Relaxed point defects in In2O3 (Ia-3)

Each is one defect in a periodic cell, named by the atoms that it adds and removes. Nearby atoms may have rearranged, and its site needn't be the most stable one. Unless it was free, the lattice is the bulk crystal's, which may come from another functional.

Cu in place of one In atom (CuIn31O48, charge +2, atomic moments summing to 1.9 μB), loosely relaxed in r2SCAN:
80
Lattice="0 0 -10.1578 0 10.1578 0 10.1578 0 0" pbc="T T T"
In 2.545 2.876 -10.157
In 7.633 7.286 -10.15
O 6.495 3.736 -9.177
O 8.844 8.816 -9.168
O 3.604 1.289 -9.126
O 1.412 6.59 -9.134
O 9.149 1.446 -8.857
O 0.973 3.727 -8.839
O 6.021 6.54 -8.83
O 3.987 8.791 -8.789
O 6.407 0.968 -8.729
O 3.733 4.101 -8.741
O 8.797 6.033 -8.734
O 1.202 9.65 -8.162
In 5.058 2.53 -7.961
In 10.08 7.546 -7.864
In 2.215 5.078 -7.62
In 7.241 5.077 -7.62
Cu 3.151 10.156 -7.622
In 7.956 10.157 -7.62
In 10.08 2.61 -7.376
In 5.058 7.625 -7.28
O 1.217 0.498 -7.089
O 3.982 1.364 -6.454
O 8.796 4.122 -6.506
O 3.734 6.054 -6.498
O 6.407 9.187 -6.511
O 6.019 3.613 -6.41
O 0.972 6.429 -6.401
O 9.149 8.711 -6.383
O 8.849 1.339 -6.073
O 1.412 3.565 -6.106
O 6.496 6.419 -6.062
O 3.604 8.866 -6.116
In 7.634 2.867 -5.091
In 0.008 5.038 -5.062
In 5.105 5.097 -5.072
In 2.545 7.28 -5.084
In 5.073 10.137 -5.083
In 2.622 2.244 -5.012
In 7.598 7.929 -5.05
In 10.114 10.091 -5.038
O 6.516 1.329 -4.147
O 3.691 3.768 -4.102
O 8.75 6.403 -4.103
O 1.429 8.809 -4.073
O 1.009 1.399 -3.858
O 9.206 3.628 -3.753
O 6.448 4.109 -3.665
O 1.355 6.036 -3.659
O 4.118 6.525 -3.745
O 6.048 8.734 -3.738
O 3.77 0.98 -3.647
O 8.818 9.154 -3.609
In 5.126 2.557 -2.879
In 0.018 7.6 -2.856
In 7.267 -0.001 -2.542
In 2.899 5.077 -2.541
In 7.978 5.078 -2.542
In 2.231 10.157 -2.541
In 0.018 2.555 -2.226
In 5.126 7.598 -2.204
O 8.817 1.002 -1.472
O 1.355 4.12 -1.423
O 6.448 6.046 -1.419
O 3.77 9.175 -1.436
O 6.049 1.42 -1.345
O 4.118 3.631 -1.338
O 9.206 6.528 -1.33
O 1.009 8.756 -1.225
O 1.429 1.346 -1.009
O 8.751 3.752 -0.98
O 3.691 6.387 -0.981
O 6.516 8.827 -0.936
In 2.622 7.912 -0.069
In 5.074 0.018 0
In 10.114 0.064 -0.044
In 7.598 2.227 -0.033
In 0.008 5.117 -0.02
In 5.106 5.057 -0.01

Cu in place of one In atom (CuIn31O48, charge -4), loosely relaxed in r2SCAN:
80
Lattice="0 0 -10.1578 0 10.1578 0 10.1578 0 0" pbc="T T T"
In 2.558 2.855 -10.157
In 5.071 5.083 -10.152
In 2.548 7.988 -10.115
In 0.019 10.147 -10.144
In 5.049 10.151 -10.124
O 3.715 1.383 -9.249
O 6.501 3.736 -9.201
O 1.442 6.383 -9.199
O 8.693 8.822 -9.193
O 4.149 8.674 -8.875
O 9.189 1.433 -8.831
O 0.972 3.632 -8.831
O 6.06 6.496 -8.811
O 1.303 9.156 -8.767
O 6.441 0.966 -8.735
O 3.741 4.128 -8.733
O 8.829 6.046 -8.739
In 5.047 2.499 -7.96
In 0.026 7.636 -7.977
In 2.195 5.07 -7.625
In 7.283 5.076 -7.626
Cu 2.815 10.134 -7.626
In 7.965 10.154 -7.626
In 0.042 2.498 -7.278
In 5.047 7.653 -7.285
O 1.343 0.967 -6.509
O 8.837 4.094 -6.524
O 3.74 6.019 -6.516
O 6.445 9.188 -6.512
O 6.072 3.665 -6.441
O 0.97 6.505 -6.423
O 9.191 8.712 -6.423
O 4.189 1.514 -6.335
O 8.718 1.324 -6.057
O 1.443 3.75 -6.05
O 6.503 6.417 -6.053
O 3.723 8.763 -5.986
In 5.058 0 -5.121
In 2.559 2.156 -5.133
In 7.614 2.868 -5.098
In 0.008 5.071 -5.094
In 5.073 5.063 -5.097
In 2.559 7.285 -5.095
In 7.611 7.961 -5.089
In 0.037 10.15 -5.121
O 6.515 1.33 -4.106
O 3.642 3.728 -4.111
O 8.728 6.41 -4.121
O 1.423 8.808 -4.116
O 0.976 1.425 -3.744
O 9.188 3.648 -3.749
O 6.416 4.099 -3.661
O 1.34 6.047 -3.659
O 4.118 6.481 -3.735
O 6.055 8.726 -3.742
O 8.827 9.191 -3.67
O 3.741 0.956 -3.634
In 5.07 2.521 -2.889
In 10.156 7.619 -2.892
In 2.884 5.073 -2.545
In 7.953 5.073 -2.548
In 2.194 10.15 -2.548
In 7.277 10.149 -2.545
In 0.002 2.524 -2.209
In 5.067 7.625 -2.202
O 3.737 9.185 -1.451
O 8.822 0.959 -1.427
O 4.118 3.663 -1.353
O 1.34 4.099 -1.433
O 6.413 6.044 -1.434
O 0.971 8.722 -1.363
O 6.052 1.414 -1.347
O 9.184 6.5 -1.346
O 1.421 1.335 -0.985
O 8.729 3.733 -0.981
O 3.644 6.421 -0.972
O 6.502 8.816 -0.977
In 7.609 2.188 -0.005
In 0.006 5.069 -0.003
In 7.608 7.276 0.001

Cu in place of one In atom (CuIn31O48, charge -1, atomic moments summing to 1 μB), loosely relaxed in r2SCAN:
80
Lattice="0 0 -10.1578 0 10.1578 0 10.1578 0 0" pbc="T T T"
In 0.033 0.022 -10.137
In 5.051 0.026 -10.127
In 5.07 5.097 -10.15
In 7.613 7.291 -10.144
In 2.561 8.014 -10.102
O 3.696 1.414 -9.287
O 6.493 3.747 -9.193
O 1.42 6.439 -9.188
O 8.757 8.824 -9.192
O 9.193 1.437 -8.823
O 0.963 3.664 -8.827
O 6.024 6.54 -8.808
O 6.448 0.975 -8.737
O 3.73 4.142 -8.739
O 8.808 6.059 -8.727
O 4.044 8.847 -8.732
O 1.37 9.237 -8.686
In 5.03 2.499 -7.979
In 0.028 7.641 -7.958
In 7.971 -0.001 -7.621
In 2.187 5.078 -7.621
In 7.255 5.078 -7.621
Cu 2.768 10.143 -7.618
In 0.032 2.513 -7.284
In 5.031 7.658 -7.261
O 1.377 0.913 -6.56
O 4.053 1.315 -6.503
O 8.81 4.097 -6.516
O 3.73 6.016 -6.502
O 6.448 9.182 -6.504
O 6.026 3.619 -6.434
O 0.964 6.491 -6.415
O 9.193 8.72 -6.42
O 8.76 1.332 -6.05
O 1.422 3.715 -6.054
O 6.494 6.41 -6.048
O 3.696 8.745 -5.954
In 2.564 2.14 -5.141
In 7.615 2.866 -5.098
In 5.071 5.06 -5.092
In 10.155 5.065 -5.085
In 2.55 7.263 -5.067
In 7.614 7.957 -5.079
In 0.035 10.134 -5.106
In 5.053 10.134 -5.114
O 6.493 1.329 -4.138
O 3.645 3.71 -4.137
O 8.734 6.416 -4.108
O 1.419 8.802 -4.085
O 0.978 1.421 -3.768
O 3.742 0.961 -3.659
O 9.182 3.648 -3.744
O 6.424 4.102 -3.667
O 1.338 6.039 -3.654
O 4.125 6.469 -3.714
O 6.059 8.726 -3.724
O 8.821 9.191 -3.659
In 5.074 2.531 -2.896
In 0.002 7.623 -2.871
In 2.2 0 -2.542
In 7.271 0 -2.542
In 2.888 5.078 -2.542
In 7.954 5.078 -2.542
In 0.002 2.534 -2.214
In 5.073 7.627 -2.186
O 8.822 0.966 -1.425
O 6.06 1.43 -1.359
O 4.125 3.689 -1.37
O 1.338 4.118 -1.43
O 6.424 6.056 -1.418
O 3.74 9.196 -1.422
O 9.181 6.509 -1.34
O 0.976 8.736 -1.318
O 1.419 1.354 -0.998
O 8.734 3.741 -0.977
O 3.645 6.447 -0.947
O 6.49 8.829 -0.944
In 7.613 2.201 -0.004
In 2.55 2.894 -0.017
In 10.154 5.089 0.001

Cu in place of one In atom (CuIn31O48, charge +1, atomic moments summing to 0.9 μB), loosely relaxed in r2SCAN:
80
Lattice="0 0 -10.1578 0 10.1578 0 10.1578 0 0" pbc="T T T"
In 7.653 2.17 -10.106
In 2.517 2.869 -10.128
O 8.88 8.907 -9.337
O 3.671 1.353 -9.211
O 6.521 3.742 -9.183
O 1.423 6.464 -9.198
O 1.251 9.35 -8.903
O 9.269 1.356 -8.84
O 0.955 3.688 -8.808
O 6.049 6.536 -8.835
O 4.025 8.743 -8.82
O 6.433 0.959 -8.729
O 3.729 4.113 -8.732
O 8.811 6.119 -8.746
In 5.088 2.554 -7.958
In 0.029 7.658 -8.002
In 2.866 0.034 -7.639
In 2.196 5.097 -7.613
In 7.275 5.106 -7.621
In 7.994 10.152 -7.645
In 0.015 2.536 -7.28
In 5.056 7.628 -7.286
O 1.349 0.955 -6.486
O 8.823 4.118 -6.522
O 3.735 6.055 -6.503
O 9.192 8.737 -6.467
O 6.425 9.191 -6.529
O 4.106 1.43 -6.428
O 6.054 3.662 -6.422
O 0.967 6.529 -6.432
O 8.745 1.346 -6.075
O 6.49 6.427 -6.059
O 3.631 8.833 -6.061
O 1.427 3.732 -6.046
In 5.078 -0.001 -5.081
In 10.156 -0.001 -5.081
In 2.546 2.197 -5.062
In 7.617 2.879 -5.092
In 5.077 5.078 -5.082
In 10.156 5.079 -5.082
In 2.538 7.278 -5.071
In 7.609 7.959 -5.1
O 6.524 1.325 -4.102
O 3.664 3.73 -4.104
O 8.727 6.425 -4.117
O 1.411 8.811 -4.087
O 0.964 1.42 -3.695
O 9.188 3.629 -3.73
O 6.42 4.101 -3.661
O 4.101 6.495 -3.741
O 6.049 8.726 -3.734
O 8.807 9.202 -3.676
O 3.731 0.966 -3.634
O 1.333 6.039 -3.641
In 5.099 2.529 -2.877
In 10.14 7.62 -2.883
In 7.958 5.06 -2.551
In 2.162 0.005 -2.517
In 2.881 5.051 -2.542
In 7.29 10.124 -2.524
In 10.126 2.499 -2.161
In 5.068 7.603 -2.206
O 1.345 4.038 -1.416
O 6.426 6.044 -1.431
O 9.2 6.469 -1.355
O 3.723 9.198 -1.434
O 8.904 0.808 -1.259
O 6.131 1.415 -1.343
O 4.106 3.621 -1.327
O 0.887 8.8 -1.323
O 8.733 3.693 -0.965
O 3.634 6.415 -0.98
O 6.485 8.804 -0.953
O 1.276 1.251 -0.826
In 2.503 7.987 -0.056
In 5.078 0 -0.003
Cu 10.156 0 -0.003
In 5.078 5.078 -0.003
In 10.157 5.079 -0.002
In 7.638 7.288 -0.034

Cu in place of one In atom (CuIn31O48, charge -2, atomic moments summing to 1.7 μB), loosely relaxed in r2SCAN:
80
Lattice="0 0 -10.1578 0 10.1578 0 10.1578 0 0" pbc="T T T"
In 10.155 5.09 -10.155
In 0.039 0.023 -10.132
In 5.051 0.023 -10.126
In 5.07 5.096 -10.149
In 7.616 7.292 -10.142
In 2.566 8.016 -10.098
O 3.685 1.402 -9.276
O 6.49 3.746 -9.192
O 1.425 6.44 -9.186
O 8.761 8.826 -9.19
O 9.19 1.438 -8.822
O 0.965 3.662 -8.828
O 6.028 6.537 -8.808
O 6.445 0.976 -8.735
O 3.731 4.138 -8.737
O 8.813 6.06 -8.723
O 4.059 8.837 -8.747
O 1.379 9.246 -8.678
In 5.03 2.498 -7.977
In 0.035 7.645 -7.956
Cu 2.767 0.021 -7.624
In 2.189 5.078 -7.621
In 7.258 5.077 -7.621
In 7.97 10.157 -7.62
In 0.031 2.514 -7.285
In 5.028 7.66 -7.267
O 1.373 0.917 -6.562
O 4.046 1.314 -6.506
O 8.811 4.095 -6.517
O 3.731 6.017 -6.504
O 6.445 9.183 -6.506
O 6.025 3.616 -6.431
O 0.965 6.492 -6.413
O 9.191 8.717 -6.418
O 1.423 3.717 -6.053
O 6.491 6.41 -6.051
O 8.76 1.329 -6.049
O 3.685 8.753 -5.968
In 2.563 2.143 -5.14
In 7.615 2.863 -5.098
In 5.07 5.06 -5.092
In 10.155 5.067 -5.085
In 2.55 7.268 -5.07
In 7.612 7.955 -5.081
In 0.038 10.132 -5.108
In 5.049 10.131 -5.117
O 6.492 1.325 -4.137
O 3.643 3.712 -4.134
O 8.732 6.414 -4.108
O 1.42 8.804 -4.084
O 0.978 1.421 -3.77
O 3.743 0.96 -3.663
O 9.181 3.647 -3.746
O 6.421 4.099 -3.665
O 1.336 6.041 -3.653
O 4.122 6.471 -3.717
O 6.056 8.726 -3.729
O 8.823 9.19 -3.659
In 5.073 2.528 -2.895
In 0.002 7.623 -2.868
In 2.885 5.079 -2.541
In 7.952 5.077 -2.541
In 2.202 10.156 -2.543
In 7.273 10.156 -2.542
In 0.002 2.533 -2.215
In 5.073 7.627 -2.189
O 8.824 0.966 -1.423
O 6.057 1.428 -1.356
O 4.122 3.683 -1.366
O 1.336 4.117 -1.429
O 6.421 6.055 -1.419
O 3.744 9.195 -1.427
O 9.181 6.51 -1.337
O 0.979 8.734 -1.313
O 1.422 1.352 -1.001
O 8.733 3.741 -0.976
O 3.644 6.444 -0.948
O 6.495 8.829 -0.947
In 7.613 2.201 -0.004
In 2.55 2.889 -0.015

Co in place of one In atom (CoIn31O48), loosely relaxed in r2SCAN:
80
Lattice="0 0 -10.1578 0 10.1578 0 10.1578 0 0" pbc="T T T"
In 7.675 2.14 -10.122
In 2.505 2.853 -10.141
O 8.875 8.897 -9.344
O 3.68 1.352 -9.205
O 6.526 3.726 -9.19
O 1.432 6.449 -9.203
O 9.344 1.277 -8.903
O 1.258 9.344 -8.88
O 0.954 3.681 -8.809
O 6.057 6.525 -8.831
O 4.057 8.738 -8.821
O 6.449 0.957 -8.728
O 3.731 4.108 -8.734
O 8.818 6.101 -8.741
In 5.093 2.543 -7.964
In 0.037 7.675 -8.021
In 2.852 0.019 -7.653
In 8.016 10.12 -7.678
In 2.195 5.094 -7.617
In 7.283 5.093 -7.629
In 0.017 2.506 -7.309
In 5.064 7.626 -7.287
O 1.35 0.956 -6.479
O 8.827 4.1 -6.528
O 3.736 6.054 -6.501
O 9.199 8.725 -6.452
O 6.43 9.188 -6.53
O 4.107 1.426 -6.428
O 6.053 3.659 -6.423
O 0.969 6.527 -6.434
O 8.738 1.338 -6.103
O 1.425 3.732 -6.052
O 6.497 6.42 -6.057
O 3.631 8.828 -6.059
In 5.077 0 -5.081
In 10.156 0 -5.081
In 2.542 2.197 -5.066
In 7.625 2.873 -5.096
In 5.078 5.078 -5.081
In 10.156 5.079 -5.082
In 2.53 7.284 -5.067
In 7.612 7.961 -5.096
O 6.524 1.329 -4.103
O 3.658 3.737 -4.106
O 8.729 6.425 -4.112
O 1.418 8.818 -4.06
O 0.956 1.433 -3.711
O 9.186 3.63 -3.729
O 6.419 4.103 -3.661
O 4.102 6.498 -3.74
O 6.048 8.731 -3.734
O 8.804 9.203 -3.684
O 3.725 0.97 -3.633
O 1.328 6.057 -3.635
In 5.092 2.531 -2.876
In 10.136 7.651 -2.856
In 2.138 0.037 -2.485
In 2.872 5.065 -2.534
In 7.96 5.063 -2.546
In 7.304 10.138 -2.509
In 5.063 7.614 -2.199
In 10.119 2.482 -2.142
O 1.337 4.058 -1.422
O 6.424 6.048 -1.429
O 9.201 6.476 -1.354
O 3.707 9.201 -1.435
O 8.897 0.816 -1.283
O 6.099 1.419 -1.341
O 4.099 3.632 -1.332
O 0.816 8.875 -1.263
O 8.724 3.708 -0.96
O 3.629 6.432 -0.972
O 6.475 8.806 -0.958
O 1.278 1.258 -0.816
In 5.078 0 -0.002
In -0.001 5.079 -0.002
In 5.078 5.079 -0.002
In 7.65 7.305 -0.022
In 2.482 8.018 -0.039
Co 10.155 10.154 -0.005

Co in place of one In atom (CoIn31O48, charge +2, atomic moments summing to 1.9 μB), loosely relaxed in r2SCAN:
80
Lattice="0 0 -10.1578 0 10.1578 0 10.1578 0 0" pbc="T T T"
In 7.645 2.163 -10.128
In 2.53 2.883 -10.119
O 8.905 8.933 -9.393
O 3.682 1.355 -9.211
O 6.533 3.736 -9.19
O 1.421 6.48 -9.195
O 9.379 1.25 -8.929
O 1.229 9.391 -8.912
O 0.948 3.687 -8.804
O 8.813 6.131 -8.754
O 6.049 6.535 -8.837
O 4.027 8.753 -8.814
O 6.474 0.963 -8.738
O 3.733 4.118 -8.725
In 5.096 2.561 -7.956
In 0.032 7.647 -7.996
In 2.879 0.04 -7.628
In 2.205 5.094 -7.599
In 7.279 5.108 -7.622
In 7.993 10.134 -7.649
In 0.036 2.529 -7.282
In 5.051 7.62 -7.283
O 1.355 0.95 -6.471
O 8.832 4.109 -6.535
O 3.732 6.059 -6.494
O 9.195 8.734 -6.486
O 6.426 9.187 -6.533
O 4.118 1.434 -6.429
O 6.058 3.666 -6.428
O 0.97 6.53 -6.428
O 8.753 1.346 -6.126
O 6.49 6.424 -6.061
O 3.625 8.834 -6.052
O 1.431 3.731 -6.041
In 5.078 0 -5.081
In 10.156 -0.001 -5.081
In 2.56 2.206 -5.064
In 7.617 2.877 -5.108
In 5.077 5.078 -5.082
In 10.156 5.079 -5.082
In 2.538 7.28 -5.055
In 7.595 7.951 -5.099
O 6.531 1.324 -4.11
O 3.665 3.733 -4.102
O 8.724 6.426 -4.122
O 1.403 8.81 -4.038
O 0.96 1.423 -3.676
O 9.185 3.628 -3.735
O 6.423 4.098 -3.669
O 4.097 6.491 -3.735
O 6.037 8.723 -3.734
O 8.8 9.207 -3.691
O 3.729 0.97 -3.63
O 1.323 6.049 -3.628
In 5.103 2.537 -2.88
In 10.118 7.629 -2.881
In 7.95 5.064 -2.565
In 2.162 0.022 -2.514
In 2.876 5.05 -2.541
In 7.277 10.118 -2.535
In 10.122 2.51 -2.168
In 5.059 7.596 -2.207
O 1.342 4.026 -1.409
O 6.422 6.04 -1.438
O 9.207 6.47 -1.358
O 3.682 9.195 -1.424
O 8.926 0.768 -1.25
O 6.128 1.404 -1.349
O 4.106 3.623 -1.326
O 0.778 8.906 -1.235
O 8.734 3.678 -0.968
O 3.623 6.421 -0.973
O 6.473 8.802 -0.952
O 1.25 1.224 -0.768
Co -0.001 0 -0.002
In 5.077 0 -0.003
In 5.078 5.079 -0.002
In 10.157 5.078 -0.002
In 7.626 7.275 -0.044
In 2.509 7.994 -0.036

Co in place of one In atom (CoIn31O48, charge +4, atomic moments summing to 3.7 μB), loosely relaxed in r2SCAN:
80
Lattice="0 0 -10.1578 0 10.1578 0 10.1578 0 0" pbc="T T T"
In 7.647 2.163 -10.13
In 2.525 2.878 -10.113
O 8.908 8.941 -9.406
O 3.691 1.361 -9.207
O 6.529 3.732 -9.183
O 1.423 6.48 -9.2
O 9.401 1.255 -8.946
O 1.221 9.401 -8.908
O 0.952 3.691 -8.8
O 8.813 6.136 -8.758
O 6.054 6.53 -8.838
O 4.023 8.756 -8.817
O 6.483 0.962 -8.735
O 3.735 4.121 -8.725
In 5.097 2.558 -7.951
In 0.037 7.645 -7.999
In 7.994 10.13 -7.65
In 2.874 0.046 -7.633
In 2.206 5.098 -7.603
In 7.293 5.108 -7.628
In 0.044 2.523 -7.285
In 5.047 7.625 -7.296
O 1.36 0.955 -6.464
O 8.837 4.104 -6.534
O 3.732 6.063 -6.486
O 9.196 8.734 -6.493
O 6.425 9.18 -6.535
O 4.119 1.435 -6.423
O 6.063 3.675 -6.428
O 0.978 6.529 -6.427
O 8.755 1.343 -6.136
O 6.484 6.424 -6.067
O 3.627 8.836 -6.056
O 1.432 3.733 -6.037
In 5.078 0 -5.081
In 10.156 -0.001 -5.082
In 2.556 2.207 -5.059
In 7.624 2.864 -5.112
In 5.078 5.078 -5.082
In 10.156 5.079 -5.081
In 2.532 7.293 -5.052
In 7.599 7.95 -5.103
O 6.528 1.321 -4.106
O 3.672 3.733 -4.096
O 8.723 6.424 -4.125
O 1.4 8.813 -4.028
O 0.959 1.423 -3.669
O 9.177 3.628 -3.736
O 6.423 4.093 -3.676
O 4.093 6.482 -3.735
O 6.036 8.722 -3.739
O 8.795 9.203 -3.699
O 3.73 0.977 -3.628
O 1.319 6.054 -3.629
In 5.108 2.532 -2.867
In 10.111 7.634 -2.878
In 7.949 5.06 -2.561
In 2.161 0.026 -2.514
In 2.863 5.049 -2.535
In 7.281 10.112 -2.529
In 10.117 2.512 -2.164
In 5.059 7.599 -2.212
O 1.342 4.02 -1.405
O 6.421 6.036 -1.438
O 9.203 6.465 -1.363
O 3.673 9.195 -1.428
O 8.933 0.758 -1.254
O 6.132 1.402 -1.346
O 4.102 3.628 -1.324
O 0.757 8.901 -1.218
O 8.732 3.677 -0.963
O 3.626 6.425 -0.98
O 6.464 8.796 -0.956
O 1.247 1.215 -0.756
Co 0 0.001 -0.002
In 5.077 0 -0.003
In 5.078 5.079 -0.002
In 10.156 5.078 -0.003
In 7.631 7.28 -0.05
In 2.507 7.994 -0.033

Co in place of one In atom (CoIn31O48, charge -1, atomic moments summing to 2.9 μB), loosely relaxed in r2SCAN:
80
Lattice="0 0 -10.1578 0 10.1578 0 10.1578 0 0" pbc="T T T"
In 0.001 5.079 -10.156
In 5.072 5.08 -10.155
In 7.617 7.28 -10.153
In 0.031 0.005 -10.133
In 5.051 0.005 -10.129
In 2.549 2.861 -10.143
In 2.552 7.993 -10.119
O 3.64 1.328 -9.168
O 6.495 3.736 -9.189
O 1.427 6.418 -9.192
O 8.737 8.822 -9.192
O 9.191 1.431 -8.819
O 0.966 3.652 -8.819
O 6.042 6.509 -8.817
O 4.099 8.755 -8.813
O 6.432 0.971 -8.735
O 3.733 4.115 -8.732
O 8.817 6.054 -8.733
O 1.369 9.208 -8.713
In 5.048 2.506 -7.955
In 0.032 7.644 -7.97
In 7.964 -0.001 -7.621
In 2.189 5.078 -7.621
In 7.268 5.078 -7.62
Co 2.865 10.156 -7.624
In 0.03 2.513 -7.27
In 5.047 7.649 -7.288
O 1.364 0.951 -6.525
O 8.816 4.102 -6.509
O 3.734 6.04 -6.509
O 6.432 9.185 -6.508
O 4.099 1.401 -6.429
O 6.041 3.647 -6.425
O 0.967 6.505 -6.421
O 9.191 8.726 -6.423
O 6.495 6.421 -6.052
O 3.64 8.827 -6.074
O 8.734 1.334 -6.05
O 1.427 3.741 -6.048
In 2.551 2.162 -5.123
In 7.615 2.877 -5.088
In 0.001 5.078 -5.086
In 5.073 5.077 -5.086
In 2.55 7.296 -5.098
In 7.612 7.965 -5.083
In 0.03 10.153 -5.108
In 5.051 10.15 -5.114
O 6.498 1.337 -4.119
O 3.648 3.729 -4.121
O 8.729 6.419 -4.113
O 1.424 8.811 -4.102
O 3.737 0.963 -3.651
O 0.97 1.423 -3.745
O 9.186 3.654 -3.74
O 6.418 4.109 -3.657
O 1.34 6.05 -3.66
O 4.109 6.501 -3.738
O 6.04 8.733 -3.741
O 8.818 9.193 -3.664
In 5.07 2.531 -2.891
In 0.001 7.624 -2.882
In 2.193 -0.001 -2.542
In 2.88 5.078 -2.542
In 7.959 5.078 -2.542
In 7.27 10.157 -2.542
In 0 2.532 -2.201
In 5.071 7.624 -2.193
O 8.818 0.964 -1.42
O 1.34 4.106 -1.423
O 6.419 6.047 -1.426
O 3.737 9.193 -1.434
O 6.041 1.422 -1.343
O 4.109 3.655 -1.346
O 9.188 6.503 -1.344
O 0.969 8.733 -1.336
O 1.425 1.345 -0.98
O 8.729 3.738 -0.971
O 3.649 6.427 -0.964
O 6.499 8.819 -0.964
In 7.613 2.192 0

Co in place of one In atom (CoIn31O48, charge +1, atomic moments summing to 1 μB), loosely relaxed in r2SCAN:
80
Lattice="0 0 -10.1578 0 10.1578 0 10.1578 0 0" pbc="T T T"
In 7.658 2.15 -10.151
In 2.523 2.866 -10.132
O 8.904 8.905 -9.386
O 3.692 1.355 -9.212
O 6.53 3.726 -9.199
O 1.426 6.453 -9.203
O 9.386 1.261 -8.937
O 1.259 9.35 -8.882
O 0.952 3.678 -8.809
O 8.812 6.121 -8.759
O 6.05 6.525 -8.841
O 4.05 8.746 -8.819
O 6.483 0.954 -8.746
O 3.733 4.11 -8.732
In 5.105 2.548 -7.965
In 0.04 7.659 -8.016
In 8.007 10.121 -7.667
In 2.866 0.027 -7.646
In 2.202 5.094 -7.61
In 7.284 5.096 -7.635
In 0.037 2.518 -7.295
In 5.06 7.62 -7.289
O 1.357 0.954 -6.473
O 8.834 4.104 -6.541
O 3.737 6.056 -6.504
O 9.194 8.733 -6.481
O 6.426 9.186 -6.539
O 4.116 1.429 -6.435
O 6.059 3.66 -6.43
O 0.971 6.528 -6.432
O 8.75 1.343 -6.133
O 6.496 6.416 -6.068
O 3.628 8.828 -6.056
O 1.433 3.729 -6.049
In 2.556 2.199 -5.065
In 7.622 2.874 -5.111
In -0.001 5.077 -5.088
In 5.078 5.076 -5.087
In 2.535 7.278 -5.064
In 7.601 7.954 -5.11
In 0 10.155 -5.088
In 5.078 10.155 -5.087
O 6.529 1.325 -4.119
O 3.66 3.737 -4.106
O 8.724 6.424 -4.126
O 1.407 8.809 -4.043
O 0.962 1.419 -3.693
O 9.185 3.625 -3.743
O 6.419 4.097 -3.672
O 4.098 6.492 -3.744
O 6.041 8.724 -3.74
O 8.801 9.199 -3.701
O 3.73 0.967 -3.636
O 1.322 6.048 -3.634
In 5.096 2.534 -2.885
In 10.121 7.635 -2.879
In 7.955 5.059 -2.565
In 2.149 0.029 -2.509
In 2.872 5.057 -2.54
In 7.291 10.126 -2.529
In 10.116 2.494 -2.16
In 5.052 7.605 -2.21
O 6.103 1.405 -1.356
O 1.344 4.031 -1.415
O 6.423 6.043 -1.443
O 9.205 6.474 -1.365
O 3.674 9.199 -1.429
O 8.896 0.806 -1.292
O 4.106 3.629 -1.334
O 0.774 8.891 -1.239
O 8.729 3.7 -0.973
O 3.625 6.427 -0.976
O 6.465 8.799 -0.962
O 1.252 1.247 -0.787
Co 0 0 -0.007
In 5.078 5.077 -0.008
In 10.157 5.076 -0.008
In 7.634 7.287 -0.043
In 2.496 8.004 -0.025
In 5.078 10.155 -0.009

Co in place of one In atom (CoIn31O48, charge +3, atomic moments summing to 2.8 μB), loosely relaxed in r2SCAN:
80
Lattice="0 0 -10.1578 0 10.1578 0 10.1578 0 0" pbc="T T T"
In 7.644 2.157 -10.122
In 2.525 2.876 -10.117
O 8.908 8.934 -9.394
O 3.687 1.358 -9.21
O 6.532 3.733 -9.184
O 1.423 6.49 -9.203
O 9.397 1.251 -8.933
O 1.219 9.398 -8.913
O 0.952 3.695 -8.802
O 8.812 6.128 -8.757
O 6.052 6.532 -8.837
O 4.023 8.753 -8.817
O 6.477 0.963 -8.734
O 3.732 4.119 -8.726
In 5.094 2.559 -7.954
In 0.025 7.647 -8
In 7.992 10.129 -7.655
In 2.879 0.044 -7.634
In 2.206 5.101 -7.603
In 7.287 5.111 -7.623
In 0.042 2.528 -7.286
In 5.048 7.621 -7.291
O 1.359 0.953 -6.47
O 8.836 4.106 -6.533
O 3.732 6.062 -6.489
O 9.188 8.734 -6.487
O 6.424 9.184 -6.533
O 4.12 1.433 -6.425
O 6.063 3.672 -6.429
O 0.969 6.531 -6.43
O 8.754 1.343 -6.134
O 6.485 6.426 -6.062
O 3.626 8.836 -6.055
O 1.433 3.735 -6.041
In 5.078 0 -5.081
In 10.157 -0.001 -5.082
In 2.562 2.206 -5.064
In 7.623 2.87 -5.109
In 5.078 5.078 -5.082
In 10.157 5.079 -5.081
In 2.532 7.287 -5.054
In 7.593 7.95 -5.098
O 6.53 1.322 -4.108
O 3.67 3.731 -4.101
O 8.722 6.422 -4.123
O 1.402 8.814 -4.029
O 0.967 1.423 -3.676
O 9.186 3.626 -3.733
O 6.424 4.094 -3.674
O 4.092 6.485 -3.734
O 6.035 8.724 -3.737
O 8.797 9.205 -3.693
O 3.731 0.973 -3.629
O 1.32 6.051 -3.629
In 5.107 2.536 -2.872
In 10.113 7.629 -2.877
In 7.949 5.057 -2.56
In 2.164 0.027 -2.508
In 2.868 5.046 -2.54
In 7.276 10.113 -2.528
In 10.13 2.51 -2.163
In 5.062 7.598 -2.209
O 1.343 4.028 -1.405
O 6.423 6.037 -1.437
O 9.204 6.462 -1.361
O 3.679 9.194 -1.429
O 8.936 0.76 -1.25
O 6.132 1.404 -1.346
O 4.104 3.626 -1.325
O 0.759 8.906 -1.23
O 8.732 3.667 -0.96
O 3.624 6.424 -0.979
O 6.468 8.799 -0.953
O 1.247 1.222 -0.768
In 5.077 0 -0.003
Co 10.157 0 -0.002
In 5.078 5.079 -0.002
In 10.156 5.078 -0.003
In 7.631 7.281 -0.046
In 2.511 8 -0.041
